Relaxed surfaces of PbLaS (P4/nmm)

Miller indices refer to the conventional cell with roughly a = 4.3 Å, c = 8.7 Å. A slab's termination, or an adsorbate's site, needn't be the most stable one. Unless it was free, the lattice is the bulk crystal's, which may come from another functional.

A (103) slab (10 La, 10 Pb and 10 S atoms), relaxed in r2SCAN+rVV10 with the first 12 atoms held:
30
Lattice="4.1996 0 0 0 15.7085 0 0 0 29.1314" pbc="T T F"
Pb 1.05 6.446 12.837
La 3.15 1.294 12.949
S 3.15 11.908 13.141
S 1.05 15.007 13.786
La 1.05 9.914 13.978
Pb 3.15 4.762 14.091
Pb 1.05 3.077 15.345
La 3.15 13.634 15.458
S 3.15 8.54 15.649
S 1.05 11.639 16.295
La 1.05 6.545 16.486
Pb 3.15 1.393 16.599
Pb 3.15 9.755 7.946
Pb 1.05 12.065 8.318
S 3.15 2.685 8.395
La 1.05 1.039 9.161
Pb 3.15 7.746 10.463
Pb 1.05 10.016 10.6
S 3.15 15.156 10.57
La 3.15 4.444 10.67
S 1.05 2.615 11.417
La 1.05 13.282 11.588
La 3.15 10.301 17.81
S 3.15 5.193 17.986
La 1.05 3.334 18.735
Pb 1.05 15.667 18.78
Pb 3.15 13.496 18.918
S 1.05 8.471 18.975
La 3.15 6.71 20.241
S 1.05 5.09 21.035
